Relaxed point defects in CuSBaSrF3 (P4/nmm)

Each is one defect in a periodic cell, named by the atoms that it adds and removes. Nearby atoms may have rearranged, and its site needn't be the most stable one. Unless it was free, the lattice is the bulk crystal's, which may come from another functional.

One F vacancy (Ba16Cu16F47S16Sr16, charge +1), relaxed in r2SCAN:
111
Lattice="8.1907 8.1907 0 -8.1907 8.1907 0 0 0 14.8421" pbc="T T T"
Cu -1 1.021 0.005
Cu -1.019 5.113 0.007
Cu 3.074 5.166 0.001
Cu -1.043 9.21 0.006
Cu 3.075 9.212 0.011
Cu -1.018 13.302 0.007
Cu 3.073 13.262 0.001
S -3.061 5.11 1.296
S 1.018 5.124 1.295
S -7.144 9.212 1.333
S -3.09 9.213 1.336
S 1.011 9.211 1.303
S 5.136 9.213 1.305
S -3.06 13.315 1.293
S 1.018 13.299 1.297
Ba 3.076 3.164 2.758
Ba -5.121 7.069 2.756
Ba -1.008 3.061 2.91
Ba -1.037 7.172 2.91
Ba 3.073 7.176 2.9
Ba 3.073 11.248 2.9
Ba -1.035 11.252 2.911
Ba -1.01 15.363 2.909
F 1.169 2.93 4.533
F -3.065 3.076 4.537
F -5.12 5.128 4.508
F -1.023 5.117 4.54
F 3.075 5.105 4.509
F 1.02 7.159 4.536
F 5.127 7.161 4.537
F -7.03 7.299 4.533
F -3.217 7.305 4.533
F 3.073 9.213 4.54
F -3.205 11.127 4.536
F 1.02 11.265 4.537
F -1.022 13.308 4.539
F -1.002 9.21 4.56
F 7.147 9.213 4.56
Sr -3.083 5.127 5.968
Sr 1.037 5.108 5.968
Sr 5.111 5.11 5.969
Sr 1.054 9.211 5.986
Sr 5.091 9.215 5.986
Sr 1.034 13.316 5.969
Sr 0.88 1.022 6.077
Sr -2.926 9.212 6.077
F -5.118 9.213 7.205
F -3.079 3.091 7.412
F 1.002 3.07 7.428
F -5.121 5.13 7.401
F -1.023 5.117 7.409
F 3.075 5.104 7.402
F 1.034 7.145 7.412
F 5.116 7.149 7.412
F -3.048 7.164 7.428
F 3.073 9.213 7.429
F -3.046 11.256 7.428
F 1.029 11.277 7.412
F -1.022 13.308 7.411
F 1 15.359 7.428
F -0.966 9.208 7.462
F 7.111 9.216 7.462
Sr 3.072 3.078 8.842
Sr -5.119 7.157 8.842
Sr -1.046 3.089 8.885
Sr -1 7.144 8.886
Sr 7.146 7.148 8.886
Sr 3.074 7.161 8.863
Sr -1.001 11.277 8.885
Sr 3.071 11.265 8.863
F -5.118 9.212 10.228
F -1.022 1.023 10.309
F 1.031 3.07 10.293
F -5.119 5.132 10.292
F -1.024 5.117 10.322
F 3.074 5.104 10.292
F -7.159 7.164 10.293
F -3.078 7.163 10.293
F 1.035 7.157 10.311
F 5.112 7.159 10.31
F -1.023 9.211 10.308
F 3.072 9.213 10.299
F -3.077 11.261 10.293
F 1.033 11.267 10.31
F 5.109 11.269 10.31
F -1.022 13.308 10.321
Ba -3.08 5.123 11.946
Ba 1.033 5.111 11.944
Ba 5.113 5.112 11.945
Ba -7.156 9.212 11.922
Ba -3.08 9.212 11.92
Ba 1.027 9.212 11.938
Ba 5.118 9.213 11.938
Ba 1.033 13.312 11.945
S -1.02 3.065 13.554
S 3.071 3.073 13.586
S -5.118 7.164 13.588
S -1.028 7.167 13.556
S 3.072 7.172 13.557
S -1.028 11.255 13.555
S 3.071 11.255 13.56
S -1.019 15.358 13.557
Cu 0.99 3.049 14.831
Cu -3.04 7.184 14.831
Cu 1.019 7.181 14.837
Cu 5.123 7.184 14.838
Cu -5.11 9.22 14.832
Cu -3.039 11.238 14.83
Cu 1.017 11.241 14.84
Cu 5.125 11.241 14.84
Cu 0.992 15.368 14.832

One F vacancy (Ba16Cu16F47S16Sr16, charge -1), loosely relaxed in r2SCAN:
111
Lattice="8.1907 8.1907 0 -8.1907 8.1907 0 0 0 14.8421" pbc="T T T"
Cu -1.01 1.021 0.002
Cu -1.021 5.115 0.017
Cu 3.073 5.122 0.018
Cu -5.109 9.224 0.004
Cu -1.029 9.212 0.002
Cu 3.076 9.209 0.006
Cu -1.021 13.305 0.016
Cu 3.072 13.305 0.018
S 1.019 1.02 1.266
S -3.048 5.113 1.276
S 1.004 5.118 1.276
S -3.059 9.211 1.269
S 1.027 9.21 1.283
S 5.122 9.212 1.283
S -3.048 13.309 1.274
S 1.003 13.303 1.278
Ba -1.012 3.072 2.885
Ba 3.072 3.111 2.9
Ba -5.119 7.122 2.899
Ba 3.072 7.129 2.882
Ba -1.033 7.16 2.885
Ba -1.032 11.263 2.885
Ba 3.072 11.293 2.881
Ba -1.013 15.351 2.884
F -3.067 3.072 4.536
F -1.023 5.116 4.541
F 1.021 7.162 4.537
F 5.124 7.163 4.536
F -1.014 9.211 4.536
F 3.072 9.212 4.536
F 7.158 9.213 4.538
F 1.021 11.263 4.536
F -1.024 13.308 4.541
F 1 3.086 4.55
F 3.071 5.133 4.583
F -3.046 7.148 4.55
F -3.045 11.277 4.551
F 3.072 13.291 4.582
F 0.998 15.339 4.551
Sr -3.07 5.119 5.978
Sr 1.023 5.116 5.978
Sr -7.16 9.213 5.953
Sr -3.077 9.212 5.953
Sr 1.026 9.213 5.965
Sr 5.118 9.213 5.966
Sr -3.07 13.307 5.978
Sr 1.023 13.311 5.978
F 1.02 3.071 7.428
F -1.024 5.118 7.427
F 3.072 5.122 7.435
F -3.067 7.165 7.427
F 1.026 7.167 7.423
F 5.119 7.168 7.423
F -5.119 9.213 7.412
F -1.019 9.212 7.42
F 3.072 9.214 7.422
F 7.163 9.215 7.42
F -3.066 11.259 7.427
F 1.026 11.259 7.422
F 5.119 11.26 7.422
F -1.023 13.309 7.427
F 3.071 13.305 7.435
F 1.019 15.358 7.427
Sr -1.021 3.068 8.863
Sr -5.119 7.169 8.855
Sr -1.026 7.167 8.863
Sr 3.072 7.165 8.865
Sr 7.17 7.168 8.863
Sr -5.118 11.257 8.855
Sr -1.025 11.258 8.862
Sr 3.072 11.262 8.865
F -1.023 1.023 10.301
F -3.072 3.072 10.301
F 1.027 3.069 10.302
F -5.118 5.121 10.302
F -1.023 5.117 10.3
F 3.073 5.115 10.303
F -7.163 7.165 10.302
F -3.073 7.165 10.302
F 1.026 7.163 10.3
F 5.119 7.164 10.301
F -5.118 9.212 10.301
F -1.022 9.212 10.3
F 3.073 9.213 10.301
F -3.073 11.26 10.302
F 1.026 11.262 10.301
F -1.022 13.308 10.3
Ba -3.069 5.12 11.955
Ba 1.023 5.115 11.954
Ba -7.165 9.212 11.952
Ba -3.07 9.212 11.95
Ba 1.022 9.212 11.954
Ba 5.123 9.213 11.953
Ba -3.068 13.305 11.954
Ba 1.023 13.31 11.955
S -1.025 3.067 13.518
S 3.073 3.075 13.541
S -5.118 7.163 13.545
S -1.02 7.167 13.519
S 3.073 7.164 13.547
S 7.166 7.167 13.519
S -1.02 11.257 13.518
S 3.072 11.261 13.55
Cu -3.054 3.068 14.839
Cu 1.015 3.069 14.84
Cu -3.058 7.16 14.838
Cu 1.01 7.16 14.839
Cu 5.134 7.164 14.838
Cu -3.059 11.258 14.838
Cu 1.009 11.259 14.839
Cu 1.013 15.343 14.839

One S vacancy (Ba16Cu16F48S15Sr16, charge +2), relaxed in r2SCAN:
111
Lattice="8.1907 8.1907 0 -8.1907 8.1907 0 0 0 14.8421" pbc="T T T"
Cu -1.018 5.248 0.024
Cu 3.067 5.248 0.025
Cu -2.956 7.167 0.003
Cu 1.022 7.185 0.004
Cu 5.003 7.173 0.002
Cu -1.015 9.217 0.015
Cu 3.06 9.214 0.014
Cu 1.019 11.238 0.003
Cu 4.988 11.248 0.006
Cu -2.95 11.253 0.005
Cu -1.021 13.18 0.026
Cu 3.066 13.182 0.026
S -3.072 5.115 1.289
S 1.023 9.213 1.293
S -3.072 13.308 1.29
S 1.023 5.159 1.385
S -3.03 9.212 1.392
S 5.078 9.214 1.392
S 1.023 13.266 1.385
Ba -1.087 3.13 2.905
Ba -5.056 7.105 2.906
Ba 7.103 7.105 2.906
Ba -5.056 11.322 2.907
Ba -1.016 7.178 2.963
Ba 3.063 7.177 2.962
Ba -1.015 11.249 2.964
Ba 3.061 11.249 2.964
F -0.999 1.022 4.441
F 1.024 3.046 4.439
F -7.168 7.191 4.438
F -5.144 9.214 4.44
F -3.062 3.077 4.548
F -5.114 5.128 4.548
F -1.03 5.108 4.547
F 3.079 5.109 4.548
F -3.081 7.16 4.549
F 5.128 7.158 4.548
F -3.081 11.269 4.549
F -1.031 13.319 4.548
F 1.024 7.165 4.565
F -1.025 9.214 4.568
F 3.072 9.212 4.568
F 1.023 11.262 4.566
Sr 1.023 1.023 5.956
Sr -3.072 5.118 6.01
Sr 1.024 5.105 5.984
Sr 5.119 5.119 6.01
Sr -3.085 9.214 5.984
Sr 1.024 9.213 6.018
Sr 5.133 9.213 5.984
Sr 1.023 13.323 5.985
F -1.012 1.023 7.395
F -3.064 3.064 7.424
F 1.024 3.059 7.394
F -5.126 5.126 7.424
F -1.018 5.111 7.424
F 3.066 5.111 7.425
F -7.167 7.178 7.394
F -3.079 7.172 7.424
F 1.025 7.152 7.422
F 5.126 7.171 7.425
F -5.131 9.214 7.395
F -1.038 9.215 7.423
F 3.085 9.213 7.423
F -3.079 11.256 7.425
F 1.022 11.275 7.422
F -1.019 13.316 7.425
Sr -1.016 3.062 8.848
Sr 3.063 3.063 8.847
Sr -5.128 7.175 8.847
Sr -1.027 7.162 8.841
Sr 3.076 7.161 8.841
Sr 7.175 7.174 8.847
Sr -1.028 11.266 8.841
Sr 3.075 11.266 8.84
F -1.014 1.023 10.313
F -3.065 3.084 10.306
F 1.024 3.062 10.313
F -5.107 5.126 10.309
F -1.037 5.112 10.309
F 3.084 5.111 10.309
F -7.167 7.176 10.314
F -3.079 7.153 10.307
F 1.024 7.176 10.282
F 5.127 7.153 10.307
F -5.129 9.214 10.313
F -1.014 9.214 10.282
F 3.061 9.213 10.283
F -3.079 11.276 10.307
F 1.023 11.252 10.283
F -1.037 13.317 10.309
Ba -3.071 5.117 11.934
Ba 1.023 5.148 11.856
Ba -3.041 9.215 11.852
Ba 1.023 9.214 11.909
Ba 5.089 9.215 11.852
Ba -3.071 13.309 11.934
Ba 1.022 13.28 11.856
Ba 1.023 1.025 11.967
S -1.014 7.179 13.526
S 3.06 7.179 13.525
S -1.014 11.25 13.523
S 3.057 11.251 13.523
S -0.985 3.032 13.687
S 3.032 3.033 13.689
S -5.16 7.211 13.691
S 7.204 7.21 13.693
Cu 1.023 3.523 14.658
Cu -4.657 9.22 14.659
Cu 6.707 9.222 14.66
Cu 1.022 14.902 14.659

One S vacancy (Ba16Cu16F48S15Sr16, charge +1, atomic moments summing to 0.3 μB), relaxed in r2SCAN:
111
Lattice="8.1907 8.1907 0 -8.1907 8.1907 0 0 0 14.8421" pbc="T T T"
Cu -1.008 5.195 0.004
Cu 3.057 5.189 0.004
Cu -3.006 7.179 0
Cu 1.024 7.18 0.003
Cu 5.054 7.18 0.001
Cu -1.021 9.218 0.011
Cu 3.066 9.211 0.01
Cu -3.005 11.245 0.002
Cu 1.02 11.246 0.002
Cu 5.045 11.238 0.002
Cu -1.011 13.239 0.004
Cu 3.054 13.233 0.004
S -3.073 5.117 1.281
S 1.024 5.118 1.325
S 5.119 5.118 1.284
S -3.072 9.213 1.342
S 1.023 9.213 1.292
S 5.119 9.212 1.343
S 1.024 13.309 1.327
Ba -1.052 3.099 2.893
Ba 3.098 3.098 2.894
Ba -5.092 7.138 2.893
Ba 7.139 7.138 2.894
Ba -1.023 7.166 2.933
Ba 3.07 7.166 2.933
Ba -1.023 11.261 2.934
Ba 3.07 11.261 2.934
F -1.009 1.023 4.485
F -3.065 3.074 4.541
F 1.023 3.056 4.485
F -5.118 5.126 4.542
F -1.025 5.112 4.541
F 3.074 5.111 4.542
F -7.167 7.181 4.485
F -3.078 7.164 4.541
F 1.024 7.165 4.55
F 5.125 7.163 4.541
F -5.135 9.213 4.486
F -1.024 9.214 4.549
F 3.072 9.213 4.549
F -3.078 11.265 4.541
F 1.023 11.263 4.55
F -1.026 13.316 4.541
Sr 1.023 1.023 5.971
Sr -3.071 5.119 5.99
Sr 1.024 5.11 5.98
Sr 5.119 5.119 5.99
Sr -3.079 9.214 5.978
Sr 1.024 9.214 5.995
Sr 5.127 9.214 5.978
Sr 1.023 13.318 5.98
F -1.02 1.023 7.408
F -3.069 3.068 7.422
F 1.024 3.067 7.409
F -5.122 5.122 7.423
F -1.021 5.116 7.423
F 3.07 5.116 7.423
F -7.168 7.171 7.408
F -3.074 7.169 7.423
F 1.025 7.161 7.421
F 5.121 7.168 7.422
F -5.123 9.215 7.408
F -1.029 9.215 7.421
F 3.078 9.214 7.421
F -3.074 11.26 7.422
F 1.023 11.268 7.421
F -1.022 13.312 7.423
Sr -1.02 3.067 8.855
Sr 3.068 3.067 8.855
Sr -5.123 7.171 8.854
Sr -1.026 7.164 8.853
Sr 3.074 7.164 8.853
Sr 7.17 7.17 8.854
Sr -1.026 11.264 8.853
Sr 3.074 11.265 8.852
F -1.019 1.023 10.309
F -3.067 3.079 10.308
F 1.023 3.067 10.31
F -5.113 5.124 10.311
F -1.031 5.114 10.311
F 3.078 5.114 10.311
F -7.167 7.171 10.309
F -3.076 7.158 10.309
F 1.024 7.167 10.295
F 5.123 7.159 10.308
F -5.125 9.214 10.309
F -1.022 9.214 10.294
F 3.069 9.214 10.294
F -3.076 11.269 10.308
F 1.023 11.261 10.295
F -1.03 13.314 10.31
Ba -3.072 5.118 11.941
Ba 1.023 5.128 11.906
Ba 5.119 5.119 11.94
Ba -3.063 9.214 11.901
Ba 1.023 9.214 11.92
Ba 5.109 9.214 11.9
Ba 1.024 13.3 11.905
Ba 1.023 1.023 11.962
S -1.02 7.175 13.537
S 3.068 7.172 13.536
S -1.022 11.256 13.536
S 3.065 11.253 13.536
S -1.005 3.051 13.63
S 3.05 3.051 13.629
S -5.141 7.188 13.63
S 7.187 7.188 13.63
Cu 1.023 3.248 14.746
Cu -4.919 9.216 14.742
Cu 6.963 9.217 14.741
Cu 1.024 15.171 14.745

One S vacancy (Ba16Cu16F48S15Sr16, charge -1, atomic moments summing to 0.5 μB), relaxed in r2SCAN:
111
Lattice="8.1907 8.1907 0 -8.1907 8.1907 0 0 0 14.8421" pbc="T T T"
Cu -1.02 9.215 0.025
Cu 3.07 9.213 0.025
Cu 1.01 2.833 0.099
Cu -7.176 7.386 0.102
Cu -0.599 1.018 0.182
Cu -5.557 9.209 0.195
S -3.071 5.118 1.281
S 1.022 5.078 1.268
S 5.119 5.119 1.281
S -3.025 9.214 1.266
S 1.025 9.214 1.269
S 5.079 9.215 1.262
S 1.023 13.346 1.272
Ba -1.055 3.067 2.844
Ba -5.087 7.17 2.843
Ba 7.135 7.17 2.844
Ba -5.087 11.257 2.842
Ba -1.027 7.167 2.871
Ba 3.073 7.168 2.871
Ba -1.026 11.259 2.872
Ba 3.074 11.26 2.871
F -1.015 1.024 4.519
F 1.025 3.048 4.486
F -1.023 5.119 4.534
F 3.071 5.12 4.534
F -7.167 7.191 4.487
F -3.066 7.171 4.535
F 1.023 7.17 4.53
F 5.113 7.172 4.535
F -5.129 9.214 4.519
F -1.021 9.213 4.541
F 3.069 9.215 4.54
F -3.065 11.257 4.535
F 1.024 11.258 4.53
F 5.114 11.257 4.535
F -1.023 13.309 4.534
F 3.07 13.309 4.534
Sr 1.024 5.111 5.948
Sr 1.024 13.318 5.947
Sr 1.024 1.024 5.962
Sr -3.072 5.119 5.957
Sr 5.119 5.119 5.957
Sr -3.074 9.214 5.964
Sr 1.024 9.214 5.969
Sr 5.122 9.215 5.964
F -1.022 1.023 7.415
F -3.071 3.072 7.418
F 1.024 3.07 7.408
F -5.12 5.12 7.417
F -1.023 5.118 7.417
F 3.071 5.118 7.417
F -7.167 7.168 7.407
F -3.072 7.166 7.418
F 1.024 7.162 7.416
F 5.12 7.166 7.418
F -5.121 9.215 7.415
F -1.025 9.215 7.422
F 3.073 9.215 7.422
F -3.072 11.263 7.418
F 1.024 11.267 7.415
F -1.023 13.311 7.417
Sr -1.023 3.07 8.868
Sr 3.071 3.07 8.868
Sr -5.12 7.168 8.868
Sr -1.024 7.168 8.872
Sr 3.072 7.168 8.871
Sr 7.167 7.167 8.869
Sr -1.025 11.261 8.871
Sr 3.072 11.261 8.871
F -1.021 1.023 10.304
F 1.024 3.067 10.299
F -5.121 5.12 10.297
F -1.022 5.119 10.298
F 3.069 5.118 10.297
F -7.167 7.171 10.299
F -3.074 7.172 10.301
F 1.024 7.164 10.303
F 5.121 7.171 10.301
F -5.122 9.214 10.304
F -1.034 9.215 10.314
F 3.081 9.214 10.313
F -3.074 11.256 10.301
F 1.024 11.264 10.302
F 5.121 11.256 10.301
F -1.022 13.31 10.298
Ba 1.024 1.023 11.979
Ba -3.072 5.119 11.952
Ba 1.024 5.104 11.965
Ba 5.118 5.117 11.953
Ba -3.094 9.214 11.986
Ba 1.024 9.214 11.956
Ba 5.139 9.214 11.984
Ba 1.024 13.323 11.965
S -1.015 7.167 13.53
S 3.062 7.165 13.53
S -1.015 11.263 13.53
S 3.062 11.262 13.531
S -1.039 3.084 13.559
S 3.079 3.08 13.57
S -5.11 7.154 13.566
S 7.152 7.153 13.56
Cu -1.026 5.136 14.83
Cu 3.072 5.139 14.834
Cu 1.022 7.13 14.84
Cu -3.073 7.186 14.829
Cu 5.119 7.185 14.829
Cu -3.074 11.238 14.831
Cu 5.122 11.243 14.829
Cu 1.023 11.296 14.841
Cu -1.024 13.29 14.832
Cu 3.072 13.29 14.833

One Ba vacancy (Ba15Cu16F48S16Sr16, charge -2), loosely relaxed in r2SCAN:
111
Lattice="8.1907 8.1907 0 -8.1907 8.1907 0 0 0 14.8421" pbc="T T T"
Cu -1.01 5.195 0.003
Cu 3.061 5.189 0.004
Cu 1.022 7.12 0
Cu -3.002 7.163 -0.001
Cu 5.056 7.171 0
Cu -1.072 9.218 0.001
Cu 3.119 9.218 0
Cu -2.998 11.264 0
Cu 5.049 11.259 0.001
Cu 3.071 13.245 0.004
Cu -1.012 13.252 0.003
S 1.025 5.159 1.343
S -3.052 9.216 1.334
S 1.024 9.221 1.286
S 5.098 9.216 1.337
S 1.026 13.281 1.339
S -3.069 5.122 1.356
S 5.12 5.122 1.354
S -7.167 9.205 1.413
Ba -1.032 3.089 2.852
Ba 3.079 3.089 2.854
Ba -5.107 7.152 2.859
Ba -1.016 7.176 2.907
Ba 3.064 7.176 2.906
Ba -1.018 11.26 2.906
Ba 3.066 11.259 2.906
Ba -1.035 15.344 2.86
F -3.069 3.076 4.547
F 1.023 3.093 4.492
F -1.027 5.121 4.55
F 3.073 5.122 4.55
F -3.073 7.166 4.55
F 5.12 7.167 4.55
F -5.1 9.216 4.491
F 7.147 9.218 4.491
F -3.075 11.266 4.547
F 1.024 15.338 4.494
F -5.116 5.119 4.551
F 1.024 7.183 4.57
F -1.013 9.218 4.569
F 3.061 9.218 4.568
F 1.024 11.252 4.566
F -1.025 13.31 4.551
Sr 1.023 1.025 5.91
Sr -3.071 5.12 5.991
Sr 1.023 5.121 5.981
Sr 5.119 5.121 5.991
Sr -3.074 9.216 5.982
Sr 1.024 9.218 6.018
Sr 5.121 9.218 5.982
Sr 1.025 13.312 5.983
F -1.012 1.026 7.33
F 1.023 3.061 7.329
F -7.166 7.18 7.33
F -5.132 9.215 7.33
F -1.023 5.132 7.422
F 3.069 5.132 7.422
F -3.06 7.169 7.422
F 1.024 7.17 7.449
F 5.108 7.171 7.422
F -1.024 9.217 7.449
F 3.072 9.217 7.449
F -3.061 11.261 7.421
F 1.024 11.264 7.449
F 5.108 11.263 7.422
F -1.022 13.301 7.423
F 3.071 13.3 7.423
Sr -0.995 3.046 8.861
Sr 3.042 3.045 8.861
Sr -5.147 7.196 8.861
Sr -1.032 7.161 8.907
Sr 3.08 7.16 8.907
Sr 7.196 7.198 8.861
Sr -1.033 11.273 8.907
Sr 3.08 11.272 8.907
F 1.024 3.201 10.136
F -4.993 9.216 10.134
F 7.042 9.217 10.135
F 1.024 15.231 10.134
F -3.067 3.1 10.314
F -5.091 5.123 10.316
F -1.049 5.118 10.315
F 3.098 5.116 10.316
F -3.073 7.142 10.314
F 1.025 7.137 10.337
F 5.125 7.143 10.314
F -1.055 9.218 10.338
F 3.104 9.215 10.338
F -3.078 11.292 10.314
F 1.023 11.295 10.336
F -1.052 13.317 10.315
Ba 1.024 4.957 11.934
Ba -3.237 9.217 11.93
Ba 5.286 9.217 11.929
Ba 1.024 13.475 11.93
Ba -3.068 5.121 11.967
Ba 5.119 5.122 11.968
Ba 1.024 9.217 11.955
S -1.014 7.184 13.532
S 3.063 7.181 13.534
S -1.014 11.257 13.532
S 3.064 11.255 13.533
S -1.061 15.318 13.65
S -1.061 3.116 13.661
S 3.112 3.115 13.658
S -5.079 7.125 13.651
Cu 1.03 2.798 14.683
Cu -7.164 7.36 14.729
Cu -0.879 1.014 14.754
Cu -5.255 9.205 14.762
Cu 1.024 11.31 14.841

One Sr vacancy (Ba16Cu16F48S16Sr15, charge -2), relaxed in r2SCAN:
111
Lattice="8.1907 8.1907 0 -8.1907 8.1907 0 0 0 14.8421" pbc="T T T"
Cu -5.104 5.109 0.002
Cu -1.029 5.124 0.003
Cu 3.085 5.132 0.002
Cu -5.089 9.211 0.011
Cu -0.997 9.214 0.001
Cu 3.051 9.213 0.001
Cu 7.139 9.214 0.011
Cu -1.027 13.298 0.002
S -7.165 9.214 1.228
S -3.068 5.119 1.285
S 1.027 5.15 1.26
S -3.039 9.215 1.258
S 1.026 9.214 1.294
S 5.091 9.214 1.258
S -3.068 13.31 1.283
S 1.028 13.279 1.26
Ba -1.01 3.061 2.942
Ba -5.128 7.177 2.941
Ba -1.027 7.161 2.914
Ba 3.078 7.161 2.914
Ba -5.126 11.253 2.938
Ba -1.027 11.267 2.914
Ba 3.079 11.267 2.914
Ba -1.013 15.365 2.94
F 1.029 3.288 4.37
F -4.9 9.216 4.37
F 6.951 9.212 4.371
F 1.024 15.139 4.369
F -3.095 3.096 4.545
F -5.092 5.093 4.545
F -1.047 5.145 4.546
F 3.099 5.145 4.545
F -3.043 7.142 4.544
F 5.095 7.141 4.545
F 1.025 7.172 4.534
F -1.017 9.214 4.535
F 3.068 9.214 4.535
F -3.043 11.287 4.544
F 1.026 11.257 4.534
F -1.048 13.283 4.545
Sr -3.07 5.119 5.989
Sr 1.026 5.065 5.988
Sr -3.124 9.215 5.988
Sr 1.025 9.214 5.979
Sr 5.174 9.214 5.989
Sr -3.07 13.309 5.989
Sr 1.025 13.363 5.987
F -3.091 3.099 7.42
F -5.09 5.099 7.42
F -1.05 5.14 7.42
F 3.101 5.139 7.42
F -3.05 7.139 7.42
F 5.101 7.139 7.42
F 1.025 7.173 7.417
F -1.016 9.214 7.417
F 3.066 9.214 7.417
F -3.05 11.29 7.42
F 1.025 11.256 7.416
F -1.05 13.29 7.42
F 1.027 3.302 7.601
F -4.887 9.216 7.6
F 6.937 9.212 7.601
F 1.023 15.127 7.6
Sr -0.994 3.043 8.839
Sr 3.046 3.045 8.841
Sr -5.146 7.195 8.839
Sr -1.03 7.159 8.84
Sr 3.08 7.159 8.84
Sr -1.03 11.269 8.84
Sr 3.08 11.27 8.84
Sr -0.995 15.384 8.841
F -1.021 5.126 10.304
F 3.072 5.127 10.304
F -3.063 7.168 10.303
F 1.025 7.168 10.29
F 5.113 7.167 10.303
F -1.021 9.214 10.291
F 3.071 9.214 10.29
F -3.063 11.261 10.304
F 1.026 11.26 10.289
F 5.114 11.261 10.303
F -1.022 13.302 10.304
F 3.072 13.303 10.303
F -1.008 1.023 10.382
F 1.026 3.057 10.381
F -7.166 7.181 10.381
F -5.132 9.215 10.382
Ba -3.07 5.12 11.922
Ba 1.026 5.12 11.932
Ba -3.069 9.214 11.933
Ba 1.025 9.214 11.919
Ba 5.12 9.214 11.932
Ba -3.07 13.31 11.924
Ba 1.026 13.309 11.931
Ba -7.165 9.214 11.991
S -1.034 3.084 13.534
S 3.085 3.085 13.537
S -5.107 7.153 13.535
S -1.017 7.171 13.516
S 3.068 7.172 13.513
S -1.017 11.256 13.514
S 3.068 11.257 13.514
S -1.034 15.344 13.535
Cu -3.079 3.079 14.824
Cu 1.022 3.102 14.84
Cu -3.062 7.158 14.825
Cu 1.027 7.183 14.826
Cu 5.11 7.161 14.824
Cu 1.026 11.246 14.825
Cu -3.058 11.269 14.825
Cu 1.024 15.325 14.84

One Cu vacancy (Ba16Cu15F48S16Sr16, charge -1), relaxed in r2SCAN:
111
Lattice="8.1907 8.1907 0 -8.1907 8.1907 0 0 0 14.8421" pbc="T T T"
Cu -1.015 5.113 0.009
Cu -0.974 9.213 0.005
Cu 3.065 9.216 0.004
Cu 7.093 9.212 0.007
Cu -1.013 13.314 0.01
S 0.918 1.024 1.28
S -3.061 5.106 1.299
S 1.02 5.133 1.299
S 5.13 5.134 1.298
S -2.973 9.214 1.29
S 1.05 9.215 1.311
S 5.084 9.215 1.312
S 1.02 13.297 1.299
Ba -5.12 7.205 2.812
Ba -5.119 11.224 2.811
Ba -1.021 3.064 2.885
Ba -1.026 7.173 2.886
Ba 3.072 7.155 2.901
Ba 7.169 7.174 2.885
Ba -1.026 11.256 2.885
Ba 3.071 11.274 2.9
F -3.075 3.073 4.548
F 1.037 3.065 4.524
F -1.024 5.118 4.546
F 3.073 5.088 4.517
F -5.121 5.15 4.517
F -7.155 7.174 4.524
F -3.085 7.173 4.524
F 1.027 7.165 4.549
F 5.117 7.167 4.548
F -5.12 9.215 4.521
F 3.071 9.215 4.548
F -3.084 11.256 4.523
F 1.025 11.263 4.548
F -1.024 13.31 4.545
F -1.019 9.214 4.555
F 7.161 9.215 4.555
Sr -3.075 5.129 5.965
Sr 1.028 5.109 5.965
Sr -7.16 9.215 5.963
Sr -3.079 9.215 5.962
Sr 1.021 9.215 5.979
Sr 5.122 9.215 5.98
Sr -3.075 13.3 5.965
Sr 1.026 13.32 5.965
F -1.019 1.024 7.427
F -3.068 3.075 7.42
F 1.027 3.068 7.42
F -5.12 5.124 7.413
F -1.024 5.119 7.42
F 3.072 5.114 7.414
F -7.164 7.17 7.42
F -3.075 7.171 7.419
F 1.021 7.163 7.42
F 5.123 7.163 7.42
F -5.119 9.215 7.42
F -1.029 9.215 7.426
F 3.071 9.215 7.42
F -3.075 11.26 7.419
F 1.02 11.266 7.419
F -1.024 13.31 7.42
Sr -1.013 3.068 8.874
Sr -5.119 7.174 8.876
Sr -1.034 7.17 8.873
Sr 3.071 7.164 8.86
Sr -5.119 11.256 8.876
Sr -1.033 11.26 8.873
Sr 3.072 11.266 8.86
Sr -1.014 15.36 8.874
F -0.992 1.023 10.323
F -3.069 3.069 10.29
F 1.031 3.059 10.315
F -1.023 5.119 10.295
F 3.072 5.124 10.286
F -7.16 7.179 10.315
F -3.078 7.18 10.314
F 1.022 7.17 10.291
F 5.12 7.168 10.291
F -5.119 9.215 10.319
F -1.055 9.216 10.321
F 3.071 9.215 10.293
F -3.078 11.251 10.314
F 1.023 11.261 10.291
F -1.023 13.31 10.296
F 3.072 13.305 10.286
Ba 1.01 9.215 11.939
Ba 5.131 9.215 11.938
Ba -3.077 5.122 11.954
Ba 1.031 5.117 11.955
Ba 5.114 5.116 11.956
Ba -7.129 9.215 12.029
Ba -3.109 9.215 12.024
Ba 1.031 13.312 11.954
S -1.036 3.079 13.54
S -1.013 7.159 13.544
S 3.071 7.2 13.529
S 7.155 7.159 13.54
S 3.07 11.233 13.531
S -1.014 11.27 13.544
S 3.074 3.173 13.561
S -5.118 7.067 13.557
Cu 1.061 3.037 14.837
Cu 3.077 5.181 14.84
Cu -7.128 7.201 14.837
Cu -3.11 7.208 14.838
Cu 1.034 7.178 14.834
Cu 5.11 7.175 14.834
Cu -3.107 11.213 14.839
Cu 1.03 11.253 14.833
Cu 5.111 11.253 14.833
Cu 3.079 13.256 14.84
